Relaxed point defects in Zr3Sn7O20 (P2/c)

Each is one defect in a periodic cell, named by the atoms that it adds and removes. Nearby atoms may have rearranged, and its site needn't be the most stable one. Unless it was free, the lattice is the bulk crystal's, which may come from another functional.

Sn in place of one O atom (O159Sn57Zr24, charge +1, atomic moments summing to 0.8 μB), relaxed in r2SCAN:
240
Lattice="0 11.4716 0 0.0404 5.7358 -10.4876 -24.0839 0 0.0497" pbc="T T T"
O -1.286 8.016 -10.165
O -5.831 10.863 -10.173
O -1.286 13.748 -10.165
O -5.829 16.614 -10.18
O -10.843 7.894 -10.065
O -6.059 7.986 -10.112
O -15.912 8.084 -10.052
O -10.605 10.893 -10.077
O -1.065 10.862 -10.083
O -10.878 13.679 -10.068
O -6.063 13.714 -10.1
O -15.469 16.498 -10.105
O -1.068 16.6 -10.075
O -15.371 10.662 -9.996
O -15.762 13.649 -10.003
O -20.519 13.747 -9.958
O -10.674 16.519 -10.029
O -20.538 8.002 -9.946
O -20.361 10.874 -9.932
O -20.366 16.597 -9.944
Sn -4.743 6.698 -9.266
Sn -2.391 9.565 -9.259
Sn -4.741 12.423 -9.269
Sn -2.393 15.297 -9.258
Zr 0.021 6.765 -9.179
Zr -7.161 9.611 -9.204
Zr -17.142 9.683 -9.239
Zr 0.021 12.494 -9.177
Zr -7.149 15.354 -9.225
Sn -14.313 6.38 -9.122
Sn -9.554 6.614 -9.133
Sn -19.288 6.69 -9.05
Sn -14.158 9.009 -9.125
Sn -9.548 12.45 -9.141
Sn -14.395 12.458 -9.137
Sn -11.94 15.21 -9.144
Zr -16.858 15.329 -9.067
Sn -21.645 9.567 -9.044
Sn -11.519 9.553 -8.958
Sn -19.3 12.454 -9.015
Sn -21.643 15.305 -9.042
O -3.647 5.134 -8.361
O -3.487 8.001 -8.362
O -3.647 10.868 -8.356
O -3.487 13.731 -8.363
O -8.246 7.952 -8.326
O -8.264 13.733 -8.291
O -13.261 4.939 -8.169
O -22.954 5.133 -8.219
O -8.465 5.095 -8.208
O -17.972 8.035 -8.229
O -22.957 10.863 -8.218
O -13.42 10.868 -8.198
O -8.471 10.89 -8.223
O -22.725 13.743 -8.154
O -17.959 13.73 -8.191
O -13.057 13.669 -8.237
O -18.18 5.143 -8.141
O -22.731 8.011 -8.146
O -18.21 10.914 -8.06
O -5.836 6.347 -7.548
O -1.076 6.36 -7.457
O -15.618 9.232 -7.53
O -6.075 9.223 -7.478
O -1.3 9.205 -7.542
O -5.837 12.08 -7.549
O -1.074 12.093 -7.457
O -1.299 14.939 -7.542
O -6.061 14.96 -7.483
O -15.574 6.2 -7.391
O -10.681 6.26 -7.448
O -10.718 12.021 -7.441
O -15.556 12.1 -7.433
O -15.73 14.914 -7.374
O -10.853 14.877 -7.417
O -20.369 6.358 -7.325
O -10.571 9.127 -7.254
O -20.54 9.217 -7.326
O -20.393 12.087 -7.308
O -20.54 14.949 -7.33
Zr 0.004 4.727 -6.561
Sn -4.749 4.79 -6.649
Zr -7.176 7.585 -6.564
Sn -2.406 7.654 -6.638
Sn -4.755 10.517 -6.646
Zr 0.01 10.456 -6.553
Zr -7.14 13.349 -6.575
Sn -2.406 13.386 -6.639
Sn -9.602 4.748 -6.506
Zr -16.833 7.558 -6.52
Sn -11.998 7.605 -6.544
Sn -11.963 13.356 -6.505
Sn -14.417 4.695 -6.445
Sn -19.292 4.786 -6.427
Sn -21.652 7.653 -6.428
Sn -19.319 10.517 -6.377
Sn -14.441 10.611 -6.432
Sn -9.496 10.576 -6.439
Zr -16.873 13.31 -6.438
Sn -21.661 13.39 -6.423
O -8.269 3.488 -5.668
O -3.499 3.48 -5.741
O -3.651 6.342 -5.734
O -3.499 9.215 -5.737
O -3.658 12.08 -5.736
O -13.09 3.434 -5.598
O -17.966 3.502 -5.594
O -13.34 6.303 -5.618
O -22.959 6.355 -5.596
O -8.539 6.356 -5.611
O -17.912 9.245 -5.631
O -8.217 9.233 -5.642
O -13.133 9.271 -5.635
O -22.969 12.09 -5.594
O -13.313 12.132 -5.598
O -8.494 12.131 -5.565
O -22.745 3.478 -5.536
O -18.175 6.356 -5.533
O -22.738 9.21 -5.524
O -18.213 12.072 -5.478
O -5.858 5.143 -4.94
O -1.308 8.013 -4.923
O -5.853 10.884 -4.933
O -1.313 13.747 -4.921
O -15.528 5.129 -4.767
O -10.711 5.11 -4.793
O -1.084 5.125 -4.835
O -15.745 8.017 -4.808
O -10.97 7.96 -4.781
O -6.069 7.988 -4.84
O -15.567 10.936 -4.79
O -10.697 10.876 -4.774
O -1.088 10.858 -4.835
O -10.887 13.73 -4.786
O -6.07 13.738 -4.843
O -20.377 5.138 -4.702
O -20.539 8.025 -4.72
O -20.395 10.866 -4.671
O -20.56 13.745 -4.707
O -15.747 13.749 -4.742
Sn -2.413 3.826 -4.018
Sn -4.756 6.689 -4.023
Sn -2.412 9.56 -4.015
Sn -4.756 12.429 -4.022
Sn -11.986 3.823 -3.894
Zr -16.903 3.912 -3.854
Zr -7.168 3.896 -3.948
Sn -14.411 6.741 -3.945
Sn -9.636 6.713 -3.904
Zr -0.001 6.76 -3.937
Zr -16.887 9.636 -3.865
Sn -12.005 9.564 -3.929
Zr -7.153 9.633 -3.926
Sn -9.623 12.441 -3.853
Sn -14.406 12.482 -3.881
Zr -0.003 12.495 -3.933
Sn -21.673 3.832 -3.82
Sn -19.3 6.716 -3.826
Sn -21.674 9.564 -3.794
Sn -19.321 12.443 -3.78
O -3.509 2.264 -3.113
O -3.671 5.125 -3.114
O -13.294 5.153 -3.066
O -8.306 7.996 -3.057
O -3.503 7.994 -3.114
O -13.331 10.842 -3.068
O -3.666 10.866 -3.113
O -17.987 2.265 -2.986
O -13.097 2.263 -3.011
O -8.307 2.27 -3.042
O -22.97 5.133 -2.977
O -8.526 5.149 -3.01
O -17.978 8.005 -2.981
O -13.159 8.024 -2.994
O -22.98 10.865 -2.97
O -8.528 10.867 -2.973
O -22.757 2.272 -2.907
O -18.205 5.191 -2.878
O -22.749 8.006 -2.905
O -18.19 10.888 -2.867
O -1.318 3.469 -2.301
O -5.872 6.315 -2.321
O -1.318 9.203 -2.297
O -5.875 12.057 -2.321
O -6.098 3.475 -2.222
O -10.733 6.338 -2.182
O -15.537 6.367 -2.221
O -1.092 6.357 -2.213
O -10.948 9.198 -2.186
O -6.073 9.207 -2.212
O -15.5 12.063 -2.187
O -10.731 12.068 -2.16
O -1.101 12.091 -2.211
O -20.588 3.491 -2.104
O -15.809 3.504 -2.145
O -10.942 3.48 -2.142
O -20.377 6.408 -2.075
O -20.566 9.222 -2.08
O -15.771 9.197 -2.149
O -20.39 12.095 -2.06
Sn -2.423 1.918 -1.392
Sn -14.431 4.815 -1.423
Sn -4.776 4.773 -1.401
Sn -2.423 7.649 -1.391
Sn -14.378 10.437 -1.352
Sn -4.762 10.521 -1.399
Zr -16.885 1.813 -1.282
Zr -7.204 1.825 -1.331
Sn -12.028 1.875 -1.28
Zr -0.009 4.721 -1.316
Sn -9.594 4.774 -1.315
Sn -12.038 7.613 -1.297
Zr -7.191 7.57 -1.347
Sn -9.645 10.473 -1.281
Zr -0.017 10.461 -1.308
Sn -21.678 1.92 -1.183
Sn -19.378 4.822 -1.212
Zr -16.908 7.588 -1.248
Sn -21.687 7.668 -1.175
Sn -19.308 10.51 -1.165
O -13.263 0.48 -0.461
O -3.681 0.614 -0.493
O -13.296 3.403 -0.549
O -3.515 3.479 -0.493
O -3.684 6.343 -0.497
O -3.514 9.214 -0.492
O -8.522 0.549 -0.368
O -22.988 0.622 -0.353
O -18.123 3.455 -0.428
O -8.32 3.467 -0.438
O -13.366 6.325 -0.4
O -8.506 6.33 -0.377
O -22.979 6.354 -0.353
O -13.142 9.142 -0.359
O -8.315 9.193 -0.438
O -18.195 0.58 -0.253
O -22.755 3.481 -0.282
O -22.762 9.216 -0.275
O -17.986 9.191 -0.334
O -18.115 6.214 -0.17

Sn in place of one O atom (O159Sn57Zr24, charge +5, atomic moments summing to 0.7 μB), loosely relaxed in r2SCAN:
240
Lattice="0 11.4716 0 0.0404 5.7358 -10.4876 -24.0839 0 0.0497" pbc="T T T"
O -1.279 8.011 -10.186
O -5.853 10.864 -10.184
O -1.289 13.737 -10.168
O -5.853 16.606 -10.193
O -6.082 7.974 -10.086
O -1.057 10.837 -10.062
O -10.696 10.873 -10.063
O -6.073 13.718 -10.094
O -15.453 16.617 -10.09
O -10.719 16.586 -10.052
O -1.055 16.582 -10.061
O -20.492 7.985 -9.96
O -15.458 10.878 -10.044
O -20.535 13.746 -9.995
O -15.729 13.743 -10.042
O -10.912 13.708 -10.018
O -20.359 16.545 -10.004
O -10.974 7.942 -9.942
O -15.701 7.968 -9.919
O -20.304 10.827 -9.897
Sn -14.263 6.673 -9.369
Sn -4.748 6.68 -9.272
Sn -2.408 9.547 -9.258
Sn -4.755 12.412 -9.269
Sn -2.414 15.283 -9.266
Sn -19.268 6.597 -9.189
Sn -9.56 6.668 -9.16
Zr -0.006 6.745 -9.195
Sn -11.959 9.622 -9.157
Zr -7.158 9.612 -9.202
Sn -14.339 12.519 -9.218
Zr 0.008 12.474 -9.197
Zr -7.153 15.349 -9.204
Zr -16.88 15.365 -9.189
Zr -16.848 9.697 -9.124
Sn -9.572 12.435 -9.142
Sn -19.262 12.484 -9.095
Sn -21.682 15.29 -9.084
Sn -11.967 15.295 -9.148
Sn -21.607 9.551 -9.032
O -3.659 5.118 -8.362
O -3.485 7.979 -8.365
O -3.659 10.851 -8.359
O -3.498 13.715 -8.369
O -17.95 7.95 -8.292
O -8.314 7.985 -8.291
O -13.246 10.937 -8.293
O -8.294 13.727 -8.287
O -8.511 5.122 -8.23
O -22.914 5.15 -8.191
O -13.378 5.151 -8.232
O -22.669 7.995 -8.163
O -22.906 10.843 -8.198
O -8.528 10.853 -8.24
O -22.755 13.761 -8.164
O -17.929 13.76 -8.214
O -13.121 13.815 -8.181
O -18.191 5.129 -8.134
O -13.244 7.965 -8.128
O -18.149 10.936 -8.097
O -5.862 6.314 -7.569
O -1.282 9.18 -7.553
O -5.866 12.045 -7.566
O -1.316 14.922 -7.553
O -10.729 6.277 -7.479
O -1.056 6.354 -7.45
O -6.094 9.199 -7.467
O -1.069 12.077 -7.459
O -15.428 12.246 -7.477
O -6.086 14.938 -7.471
O -10.932 9.237 -7.426
O -15.651 9.467 -7.366
O -10.708 12.064 -7.438
O -20.417 12.201 -7.396
O -10.895 14.974 -7.423
O -15.781 15.096 -7.413
O -20.221 6.506 -7.254
O -20.57 14.994 -7.343
O -20.357 9.195 -7.246
Sn -4.762 4.769 -6.65
Sn -4.761 10.497 -6.65
Zr -0.038 4.693 -6.566
Zr -7.168 7.564 -6.589
Sn -2.414 7.638 -6.638
Sn -14.896 7.82 -6.57
Zr -0.018 10.469 -6.567
Zr -7.162 13.305 -6.582
Sn -2.427 13.368 -6.647
Sn -14.301 4.552 -6.494
Sn -9.572 4.755 -6.508
Sn -11.803 7.627 -6.549
Zr -18.684 7.895 -6.458
Sn -9.578 10.515 -6.515
Sn -14.304 10.804 -6.549
Zr -16.832 13.391 -6.472
Sn -11.881 13.397 -6.517
Sn -19.269 4.69 -6.387
Sn -21.795 7.596 -6.403
Sn -19.355 10.823 -6.402
Sn -21.714 13.438 -6.422
O -13.422 6.471 -5.769
O -13.261 9.15 -5.752
O -8.297 3.464 -5.666
O -3.513 3.461 -5.745
O -3.67 6.331 -5.742
O -8.322 9.19 -5.676
O -3.499 9.199 -5.742
O -3.669 12.058 -5.744
O -13.002 3.443 -5.563
O -8.577 6.357 -5.627
O -22.676 9.227 -5.553
O -17.998 9.494 -5.555
O -22.961 12.088 -5.594
O -8.534 12.063 -5.607
O -13.21 12.173 -5.567
O -22.768 3.482 -5.506
O -17.88 3.52 -5.535
O -22.981 6.295 -5.548
O -18.202 12.243 -5.486
O -18.172 6.28 -5.432
O -15.409 5.119 -4.866
O -5.881 5.134 -4.947
O -20.368 7.964 -4.856
O -6.107 7.971 -4.854
O -1.294 8.001 -4.934
O -5.871 10.861 -4.945
O -6.092 13.708 -4.852
O -1.32 13.732 -4.937
O -1.102 5.107 -4.833
O -10.779 5.168 -4.833
O -10.947 7.983 -4.781
O -10.763 10.832 -4.833
O -1.075 10.84 -4.829
O -15.482 10.946 -4.846
O -10.846 13.736 -4.774
O -15.657 13.782 -4.773
O -20.377 5.11 -4.685
O -15.622 7.969 -4.716
O -20.389 10.944 -4.664
O -20.536 13.782 -4.731
Sn -2.439 3.806 -4.021
Zr -7.166 3.859 -3.951
Sn -4.773 6.678 -4.03
Sn -2.421 9.544 -4.019
Zr -7.181 9.606 -3.969
Sn -4.767 12.407 -4.032
Sn -9.601 6.678 -3.88
Zr -0.061 6.725 -3.893
Sn -12.012 9.543 -3.91
Sn -9.595 12.396 -3.884
Sn -14.366 12.487 -3.862
Zr -0.022 12.493 -3.938
Sn -21.686 3.823 -3.786
Sn -11.905 3.806 -3.847
Zr -16.79 3.92 -3.806
Sn -14.372 6.611 -3.787
Sn -21.656 9.594 -3.824
Zr -16.791 9.676 -3.84
Sn -19.312 6.608 -3.68
Sn -19.298 12.521 -3.742
O -3.522 2.244 -3.122
O -3.686 5.114 -3.119
O -3.508 7.976 -3.123
O -13.331 10.809 -3.067
O -3.673 10.849 -3.118
O -8.302 2.231 -3.048
O -13.067 2.271 -2.958
O -13.275 5.066 -2.987
O -8.554 5.098 -3.011
O -22.662 7.95 -3.009
O -17.913 7.966 -3.029
O -13.114 7.975 -3.001
O -8.32 7.98 -3.05
O -22.97 10.85 -2.969
O -8.555 10.826 -2.998
O -22.742 2.247 -2.901
O -17.885 2.266 -2.939
O -22.981 5.109 -2.944
O -18.154 10.891 -2.924
O -18.164 5.106 -2.817
O -1.321 3.44 -2.316
O -5.885 6.314 -2.322
O -1.295 9.152 -2.32
O -5.879 12.049 -2.326
O -6.108 3.467 -2.215
O -15.542 6.22 -2.19
O -10.733 6.321 -2.188
O -1.103 6.321 -2.179
O -20.516 9.142 -2.171
O -10.948 9.203 -2.179
O -6.108 9.208 -2.234
O -15.475 12.035 -2.186
O -10.733 12.048 -2.19
O -1.103 12.075 -2.212
O -20.526 3.419 -2.097
O -15.682 3.427 -2.103
O -10.889 3.475 -2.114
O -15.735 9.172 -2.148
O -20.359 12.08 -2.051
O -20.392 6.295 -2.012
Sn -2.446 1.904 -1.401
Sn -4.78 4.77 -1.403
Sn -2.443 7.634 -1.39
Sn -4.781 10.507 -1.41
Zr -7.183 1.827 -1.337
Sn -11.931 1.897 -1.27
Zr -0.025 4.665 -1.294
Sn -9.58 4.781 -1.262
Zr -16.879 7.523 -1.268
Sn -11.971 7.626 -1.278
Zr -7.176 7.583 -1.34
Sn -14.377 10.423 -1.34
Sn -19.303 10.452 -1.254
Sn -9.626 10.476 -1.278
Zr -0.044 10.453 -1.328
Zr -16.821 1.809 -1.229
Sn -21.689 1.891 -1.178
Sn -14.371 4.712 -1.241
Sn -21.706 7.628 -1.211
Sn -19.31 4.699 -1.134
O -13.234 0.535 -0.492
O -3.687 0.593 -0.495
O -3.524 3.466 -0.496
O -3.693 6.33 -0.492
O -3.517 9.208 -0.507
O -8.568 0.587 -0.391
O -8.332 3.45 -0.418
O -22.982 6.33 -0.354
O -13.313 6.341 -0.426
O -8.539 6.34 -0.369
O -17.987 9.162 -0.399
O -13.148 9.156 -0.353
O -8.331 9.195 -0.423
O -18.127 0.49 -0.308
O -22.976 0.593 -0.34
O -17.923 3.446 -0.324
O -13.15 3.388 -0.306
O -22.722 3.46 -0.265
O -18.167 6.279 -0.255
O -22.753 9.2 -0.339
